Relaxed surfaces of Rb2MgWP2O10 (P1)

Miller indices refer to the conventional cell with roughly a = 9.4 Å, b = 9.4 Å, c = 11.0 Å, alpha = 90.3°, beta = 90.5°, gamma = 90.2°. A slab's termination, or an adsorbate's site, needn't be the most stable one. Unless it was free, the lattice is the bulk crystal's, which may come from another functional.

A (001) slab (4 Mg, 40 O, 8 P, 8 Rb and 4 W atoms), relaxed in r2SCAN with the first 25 atoms held:
64
Lattice="9.3195 0 0 -0.0258 9.3519 0 0 0 26.4889" pbc="T T F"
Rb 2.268 6.978 9.78
O 9.207 4.955 10.172
W 1.097 3.42 10.539
P 7.696 5.366 10.49
O 4.639 0.685 10.592
P 3.146 0.844 10.694
Mg 5.925 8.298 10.74
O 2.739 2.365 10.897
O 7.582 6.813 10.899
Rb 9.187 9.248 11.277
O 7.157 4.376 11.505
O 2.046 4.807 11.764
O 0.137 2.813 11.875
O 2.588 0.128 11.969
O 4.447 7.519 11.996
O 6.721 9.056 12.445
Rb 4.661 4.22 12.624
O 1.871 7.002 12.882
O 6.41 2.129 13.097
P 1.543 5.459 13.096
Mg 8.02 3.573 13.187
O 0.069 5.234 13.286
W 3.446 8.164 13.294
P 6.2 0.687 13.464
O 4.657 0.354 13.69
Rb 0.293 6.592 6.106
O 5.499 6.318 6.319
O 2.345 5.063 6.845
O 7.23 0.267 6.885
O 2.892 2.638 7.551
P 2.98 4.147 7.84
O 7.461 7.258 7.85
W 5.81 6.179 7.996
P 7.805 8.849 8.012
O 0.054 8.947 7.993
Mg 1.428 1.178 8.076
O 4.496 4.618 8.132
Rb 5.856 2.124 8.456
O 4.95 7.364 8.959
O 6.959 5.029 9.109
O 2.314 4.367 9.245
O 0.467 2.366 9.272
O 7.228 9.199 9.392
O 2.4 0.31 9.485
O 2.375 4.966 14.267
Rb 2.475 2.292 14.419
O 6.668 4.506 14.488
O 2.079 9.038 14.486
O 4.09 7.195 14.621
O 6.866 0.323 14.875
O 8.973 2.633 14.983
Rb 7.975 6.859 15.137
Mg 3.202 5.893 15.745
O 0.017 9.26 15.804
W 8.062 1.483 15.941
P 6.116 4.207 15.887
O 4.545 4.303 15.923
P 1.554 8.82 15.957
O 6.45 2.613 16.09
O 1.7 7.325 16.27
O 2.299 0.43 16.856
O 6.739 5.008 16.977
O 8.372 1.601 17.62
Rb 4.346 1.878 17.839

A (001) slab with H2O added as an adsorbate (2 H, 4 Mg, 41 O, 8 P, 8 Rb and 4 W atoms), relaxed in r2SCAN with the first 20 atoms held:
67
Lattice="9.3195 0 0 -0.0258 9.3519 0 0 0 26.4889" pbc="T T F"
Rb 0.293 6.592 6.128
O 5.499 6.318 6.341
O 7.23 0.267 6.907
O 2.345 5.063 6.868
O 2.892 2.638 7.573
P 2.98 4.147 7.862
O 7.461 7.258 7.872
W 5.81 6.179 8.018
P 7.805 8.849 8.034
O 0.054 8.947 8.016
Mg 1.428 1.178 8.098
O 4.496 4.618 8.154
Rb 5.856 2.124 8.478
O 4.95 7.364 8.982
O 6.959 5.029 9.131
O 0.467 2.366 9.294
O 2.314 4.367 9.267
O 7.228 9.199 9.414
O 2.4 0.31 9.508
Rb 2.268 6.978 9.802
O 9.18 4.972 10.22
P 7.657 5.311 10.522
O 4.654 0.725 10.604
W 1.061 3.453 10.56
P 3.16 0.863 10.708
Mg 5.961 8.355 10.719
O 2.709 2.358 10.938
O 7.429 6.754 10.861
Rb 9.193 9.122 11.412
O 7.139 4.291 11.5
O 0.147 2.812 11.936
O 1.969 4.77 11.911
O 4.42 7.525 11.919
O 2.61 0.138 11.974
Rb 4.692 4.554 12.522
O 6.758 8.922 12.516
O 1.848 7.034 12.849
P 1.376 5.55 13.131
Mg 7.978 3.648 13.223
O 9.199 5.424 13.202
O 6.607 1.992 13.269
W 3.47 8.153 13.279
P 6.264 0.551 13.53
O 4.713 0.305 13.696
Rb 2.423 2.365 14.094
O 2.053 5.063 14.399
O 6.71 4.526 14.519
O 2.179 9.078 14.501
O 4.038 7.074 14.551
O 6.853 0.178 14.973
O 8.944 2.699 15.002
Rb 8 6.795 15.429
O 4.406 3.995 15.489
O 0.018 9.33 15.639
P 5.918 4.065 15.737
Mg 3.009 5.956 15.825
W 8.047 1.479 15.887
P 1.532 8.898 15.924
O 6.419 2.582 16.088
O 1.586 7.412 16.268
O 2.204 0.5 16.877
O 6.177 4.953 16.958
H 4.929 5.451 17.407
O 8.374 1.544 17.563
O 3.917 5.746 17.595
Rb 4.013 2.226 17.768
H 3.898 6.463 18.232

A (001) slab with H2O added as an adsorbate (2 H, 4 Mg, 41 O, 8 P, 8 Rb and 4 W atoms), relaxed in r2SCAN with the first 20 atoms held:
67
Lattice="9.3195 0 0 -0.0258 9.3519 0 0 0 26.4889" pbc="T T F"
Rb 4.346 1.878 6.128
O 8.372 1.601 6.346
O 6.739 5.008 6.99
O 2.299 0.43 7.111
O 1.7 7.325 7.696
O 6.45 2.613 7.877
W 8.062 1.483 8.025
O 4.545 4.303 8.043
P 1.554 8.82 8.01
P 6.116 4.207 8.08
Mg 3.202 5.893 8.222
O 0.017 9.26 8.163
Rb 7.975 6.859 8.83
O 8.973 2.633 8.983
O 6.866 0.323 9.092
O 4.09 7.195 9.346
Rb 2.475 2.292 9.548
O 6.668 4.506 9.479
O 2.079 9.038 9.481
O 2.375 4.966 9.699
O 4.698 0.356 10.315
P 6.25 0.608 10.526
O 0.036 5.294 10.655
W 3.473 8.17 10.681
Mg 7.987 3.637 10.765
P 1.515 5.489 10.845
O 6.568 2.031 10.88
O 1.885 7.004 11.074
Rb 4.715 4.295 11.535
O 6.754 8.903 11.463
O 0.201 2.813 12.024
O 4.434 7.487 12.001
O 2.647 0.095 12.065
O 2.036 4.801 12.135
Rb 9.219 9.245 12.503
O 7.176 4.233 12.551
O 2.796 2.369 12.975
O 4.783 0.768 13.247
Mg 5.941 8.303 13.233
P 3.282 0.893 13.255
O 7.368 6.659 13.288
W 1.132 3.44 13.394
P 7.684 5.214 13.575
O 9.223 4.937 13.781
Rb 2.221 7.04 14.149
O 7.189 9.177 14.546
O 2.675 0.412 14.559
O 0.608 2.335 14.664
O 2.367 4.396 14.654
O 7.064 4.859 15.003
O 4.994 7.375 15.003
O 0.197 8.508 15.373
Rb 5.968 2.131 15.476
O 4.588 4.661 15.644
P 8.048 8.646 15.676
W 5.86 6.156 15.92
Mg 1.755 1.354 15.985
P 3.089 4.26 16.036
O 7.485 7.249 16.15
O 3.089 2.787 16.426
O 7.907 0.256 16.916
O 2.511 5.243 16.997
H 8.853 0.526 17.296
O 0.935 0.755 17.639
O 5.489 6.252 17.584
Rb 0.874 7.157 17.874
H 1.053 1.349 18.382

A (001) slab with H2O added as an adsorbate (2 H, 4 Mg, 41 O, 8 P, 8 Rb and 4 W atoms), relaxed in r2SCAN with the first 20 atoms held:
67
Lattice="9.3195 0 0 -0.0258 9.3519 0 0 0 26.4889" pbc="T T F"
Rb 4.346 1.878 6.128
O 8.372 1.601 6.346
O 6.739 5.008 6.99
O 2.299 0.43 7.111
O 1.7 7.325 7.696
O 6.45 2.613 7.877
W 8.062 1.483 8.025
O 4.545 4.303 8.043
P 1.554 8.82 8.01
P 6.116 4.207 8.08
Mg 3.202 5.893 8.222
O 0.017 9.26 8.163
Rb 7.975 6.859 8.83
O 8.973 2.633 8.983
O 6.866 0.323 9.092
O 4.09 7.195 9.346
Rb 2.475 2.292 9.548
O 6.668 4.506 9.479
O 2.079 9.038 9.481
O 2.375 4.966 9.699
O 4.7 0.355 10.317
P 6.253 0.605 10.528
O 0.036 5.298 10.651
W 3.472 8.173 10.681
Mg 7.991 3.632 10.752
P 1.514 5.497 10.842
O 6.573 2.028 10.881
O 1.879 7.012 11.068
Rb 4.716 4.303 11.535
O 6.753 8.901 11.469
O 2.637 0.113 12.042
O 0.225 2.829 11.992
O 4.42 7.495 12.014
O 2.035 4.82 12.14
O 7.18 4.204 12.538
Rb 9.2 9.289 12.543
O 2.791 2.37 12.989
O 4.763 0.751 13.27
P 3.264 0.886 13.251
O 7.321 6.63 13.279
Mg 5.95 8.298 13.252
W 1.131 3.451 13.379
P 7.665 5.191 13.564
O 9.208 4.946 13.777
Rb 2.165 7.037 14.181
O 2.625 0.385 14.532
O 0.554 2.347 14.627
O 7.214 9.173 14.552
O 2.362 4.396 14.656
O 7.035 4.817 14.989
O 4.984 7.342 15.056
Rb 5.873 2.049 15.576
O 0.195 8.689 15.552
O 4.548 4.625 15.753
P 7.993 8.71 15.778
Mg 1.562 1.226 15.912
W 5.875 6.118 15.939
P 3.033 4.196 16.062
O 7.531 7.207 16.087
O 2.98 2.708 16.394
O 7.722 0.216 17.011
O 2.411 5.144 17.038
H 8.965 0.738 17.492
O 5.597 6.22 17.623
O 0.649 1.035 17.69
Rb 0.55 6.87 17.839
H 0.66 1.764 18.312

A (001) slab (4 Mg, 40 O, 8 P, 8 Rb and 4 W atoms), relaxed in r2SCAN with the first 20 atoms held:
64
Lattice="9.3195 0 0 -0.0258 9.3519 0 0 0 26.4889" pbc="T T F"
Rb 4.346 1.878 6.128
O 8.372 1.601 6.346
O 6.739 5.008 6.99
O 2.299 0.43 7.111
O 1.7 7.325 7.696
O 6.45 2.613 7.877
W 8.062 1.483 8.025
O 4.545 4.303 8.043
P 1.554 8.82 8.01
P 6.116 4.207 8.08
Mg 3.202 5.893 8.222
O 0.017 9.26 8.163
Rb 7.975 6.859 8.83
O 8.973 2.633 8.983
O 6.866 0.323 9.092
O 4.09 7.195 9.346
Rb 2.475 2.292 9.548
O 6.668 4.506 9.479
O 2.079 9.038 9.481
O 2.375 4.966 9.699
O 4.701 0.359 10.315
P 6.251 0.609 10.528
O 0.036 5.304 10.648
Mg 7.993 3.633 10.741
W 3.476 8.173 10.683
P 1.514 5.504 10.839
O 6.569 2.033 10.877
O 1.88 7.015 11.069
Rb 4.713 4.309 11.538
O 6.748 8.912 11.479
O 2.632 0.125 12.016
O 0.234 2.836 11.971
O 4.421 7.507 12.021
O 2.032 4.828 12.141
O 7.181 4.206 12.519
Rb 9.204 9.278 12.512
O 2.776 2.363 12.999
P 3.238 0.877 13.244
O 4.734 0.73 13.313
O 7.304 6.63 13.269
Mg 5.978 8.314 13.287
W 1.121 3.467 13.367
P 7.652 5.193 13.548
O 9.2 4.963 13.763
Rb 2.122 7.023 14.298
O 2.548 0.355 14.496
O 0.496 2.381 14.614
O 2.364 4.378 14.643
O 7.317 9.177 14.554
O 7.019 4.804 14.971
O 4.993 7.334 15.1
Rb 5.801 2.012 15.652
Mg 1.462 1.204 15.824
O 4.519 4.594 15.819
P 7.901 8.791 15.92
O 0.146 8.912 15.921
W 5.909 6.11 15.958
P 2.995 4.182 16.074
O 7.565 7.195 16.065
O 2.861 2.686 16.407
O 2.338 5.144 17.015
O 7.33 0.169 17.078
O 5.673 6.176 17.65
Rb 0.29 6.589 17.927

A (001) slab with NH3 added as an adsorbate (3 H, 4 Mg, 1 N, 40 O, 8 P, 8 Rb and 4 W atoms), relaxed in r2SCAN with the first 20 atoms held:
68
Lattice="9.3195 0 0 -0.0258 9.3519 0 0 0 26.4889" pbc="T T F"
Rb 4.346 1.878 6.128
O 8.372 1.601 6.346
O 6.739 5.008 6.99
O 2.299 0.43 7.111
O 1.7 7.325 7.696
O 6.45 2.613 7.877
W 8.062 1.483 8.025
O 4.545 4.303 8.043
P 1.554 8.82 8.01
P 6.116 4.207 8.08
Mg 3.202 5.893 8.222
O 0.017 9.26 8.163
Rb 7.975 6.859 8.83
O 8.973 2.633 8.983
O 6.866 0.323 9.092
O 4.09 7.195 9.346
Rb 2.475 2.292 9.548
O 6.668 4.506 9.479
O 2.079 9.038 9.481
O 2.375 4.966 9.699
O 4.701 0.358 10.315
P 6.252 0.608 10.527
O 0.035 5.299 10.651
W 3.473 8.175 10.681
Mg 7.99 3.633 10.753
P 1.514 5.498 10.841
O 6.57 2.031 10.879
O 1.878 7.013 11.069
Rb 4.718 4.319 11.535
O 6.75 8.907 11.473
O 2.634 0.124 12.022
O 0.225 2.833 11.989
O 4.417 7.5 12.017
O 2.035 4.822 12.141
O 7.181 4.194 12.547
Rb 9.204 9.283 12.533
O 2.784 2.37 12.996
P 3.244 0.881 13.249
O 4.742 0.735 13.291
O 7.307 6.625 13.271
Mg 5.96 8.308 13.265
W 1.129 3.454 13.38
P 7.661 5.192 13.565
O 9.207 4.958 13.777
Rb 2.162 7.032 14.192
O 2.571 0.363 14.505
O 7.275 9.176 14.533
O 0.536 2.359 14.629
O 2.357 4.397 14.659
O 7.036 4.823 14.995
O 4.988 7.366 15.061
Rb 5.882 2.063 15.537
O 0.177 8.761 15.724
O 4.539 4.653 15.756
P 7.952 8.762 15.84
Mg 1.51 1.185 15.899
W 5.881 6.138 15.939
P 3.049 4.147 16.048
O 7.531 7.215 16.076
O 3.056 2.648 16.306
O 7.53 0.226 17.029
O 2.381 5.011 17.075
O 5.615 6.23 17.627
H 8.943 1.205 17.674
N 0.569 1.625 17.75
H 0.497 2.637 17.78
Rb 0.382 6.597 17.755
H 0.982 1.354 18.634

A (001) slab with NH3 added as an adsorbate (3 H, 4 Mg, 1 N, 40 O, 8 P, 8 Rb and 4 W atoms), relaxed in r2SCAN with the first 20 atoms held:
68
Lattice="9.3195 0 0 -0.0258 9.3519 0 0 0 26.4889" pbc="T T F"
Rb 0.293 6.592 6.128
O 5.499 6.318 6.341
O 7.23 0.267 6.907
O 2.345 5.063 6.868
O 2.892 2.638 7.573
P 2.98 4.147 7.862
O 7.461 7.258 7.872
W 5.81 6.179 8.018
P 7.805 8.849 8.034
O 0.054 8.947 8.016
Mg 1.428 1.178 8.098
O 4.496 4.618 8.154
Rb 5.856 2.124 8.478
O 4.95 7.364 8.982
O 6.959 5.029 9.131
O 0.467 2.366 9.294
O 2.314 4.367 9.267
O 7.228 9.199 9.414
O 2.4 0.31 9.508
Rb 2.268 6.978 9.802
O 9.178 4.972 10.217
P 7.658 5.314 10.521
O 4.655 0.725 10.605
W 1.059 3.455 10.559
P 3.161 0.863 10.709
Mg 5.963 8.353 10.722
O 2.71 2.358 10.941
O 7.435 6.758 10.859
Rb 9.191 9.136 11.411
O 7.141 4.299 11.506
O 0.151 2.819 11.94
O 1.972 4.783 11.884
O 4.422 7.525 11.92
O 2.612 0.136 11.975
Rb 4.684 4.512 12.513
O 6.758 8.908 12.53
O 1.858 7.03 12.859
P 1.4 5.54 13.127
Mg 7.968 3.661 13.237
O 9.225 5.405 13.226
O 6.626 1.985 13.262
W 3.474 8.151 13.281
P 6.266 0.55 13.533
O 4.712 0.318 13.696
Rb 2.408 2.352 14.087
O 2.119 5.03 14.362
O 6.643 4.529 14.495
O 2.184 9.079 14.503
O 4.058 7.087 14.558
O 6.845 0.186 14.984
O 8.946 2.718 15.009
Rb 7.991 6.805 15.383
O 0.026 9.35 15.64
O 4.418 4.096 15.676
P 5.962 4.131 15.806
Mg 3.083 5.886 15.805
W 8.039 1.496 15.886
P 1.513 8.833 15.908
O 6.418 2.595 16.073
O 1.514 7.332 16.163
O 2.23 0.34 16.924
O 6.384 4.98 16.979
O 8.358 1.546 17.565
H 4.922 5.911 17.628
Rb 4.198 1.927 17.66
N 3.961 6.291 17.693
H 3.995 7.302 17.774
H 3.537 5.961 18.551
